Relaxed structures: Fm-3m Ni(111) on P3121 Se(10-10)

4 cells of Ni(111) on 1 of Se(10-10), with [1-21] along [1-210]; the film is strained by +2.5% and +1.5% in the plane and −2.2% along its normal. The learned potential PET-MAD placed the film on the substrate, for up to three pairs of terminations. DFT then relaxed up to 6 Å on each side of the interface, with the rest of the substrate held and the rest of the film rigid, and the same atoms of each slab alone.

The interface (Ni24Se18), relaxed in r2SCAN+rVV10:
42
Lattice="4.312 0 0 0 5.0312 0 0 0 46.08" pbc="T T F"
Se 2.602 4.926 7.05
Se 1.185 1.598 7.829
Se 2.619 3.26 8.744
Se 0.456 5.018 10.929
Se 3.33 1.677 11.774
Se 0.491 3.354 12.625
Se 2.647 0 14.657
Se 1.174 1.677 15.508
Se 2.647 3.354 16.359
Se 0.491 0 18.392
Se 3.33 1.677 19.242
Se 0.491 3.354 20.093
Se 2.647 0 22.126
Se 1.265 1.796 22.991
Se 3.376 4.041 24.064
Se 0.428 0.845 24.909
Se 2.864 0.684 27.474
Se 1.099 3.232 27.45
Ni 1.978 1.959 29.146
Ni 1.978 4.474 29.154
Ni 4.173 0.703 29.304
Ni 4.105 3.214 29.299
Ni 2.689 0.703 31.205
Ni 0.55 1.963 31.233
Ni 2.68 3.217 31.212
Ni 0.547 4.473 31.234
Ni 1.248 0.702 33.184
Ni 3.405 1.962 33.188
Ni 1.254 3.218 33.205
Ni 3.404 4.473 33.188
Ni 4.113 0.702 35.174
Ni 1.957 1.96 35.174
Ni 4.113 3.217 35.174
Ni 1.957 4.475 35.174
Ni 2.676 0.702 37.132
Ni 0.52 1.96 37.132
Ni 2.676 3.217 37.132
Ni 0.52 4.475 37.132
Ni 1.239 0.702 39.091
Ni 3.395 1.96 39.091
Ni 1.239 3.217 39.091
Ni 3.395 4.475 39.091

The slab of P3121 Se(10-10) alone (Se18), relaxed in r2SCAN+rVV10:
18
Lattice="4.312 0 0 0 5.0312 0 0 0 34.56" pbc="T T F"
Se 2.602 4.926 6.943
Se 1.185 1.598 7.723
Se 2.619 3.26 8.638
Se 0.456 5.018 10.823
Se 3.33 1.677 11.668
Se 0.491 3.354 12.518
Se 2.647 0 14.551
Se 1.174 1.677 15.402
Se 2.647 3.354 16.253
Se 0.491 0 18.285
Se 3.33 1.677 19.136
Se 0.491 3.354 19.987
Se 2.647 0 22.02
Se 1.179 1.682 22.88
Se 2.638 3.366 23.73
Se 0.476 0.07 25.863
Se 3.335 1.757 26.741
Se 0.449 3.456 27.565

The strained slab of Fm-3m Ni(111) alone (Ni24), relaxed in r2SCAN+rVV10:
24
Lattice="4.312 0 0 0 5.0312 0 0 0 23.04" pbc="T T F"
Ni 4.133 0.702 6.593
Ni 1.977 1.96 6.593
Ni 4.133 3.217 6.593
Ni 1.977 4.475 6.593
Ni 2.698 0.702 8.541
Ni 0.542 1.96 8.541
Ni 2.698 3.217 8.541
Ni 0.542 4.475 8.541
Ni 1.26 0.702 10.513
Ni 3.416 1.96 10.513
Ni 1.26 3.218 10.513
Ni 3.416 4.475 10.513
Ni 4.135 0.702 12.499
Ni 1.979 1.96 12.499
Ni 4.135 3.218 12.499
Ni 1.979 4.475 12.499
Ni 2.698 0.702 14.457
Ni 0.542 1.96 14.457
Ni 2.698 3.218 14.457
Ni 0.542 4.475 14.457
Ni 1.26 0.702 16.416
Ni 3.416 1.96 16.416
Ni 1.26 3.218 16.416
Ni 3.416 4.475 16.416
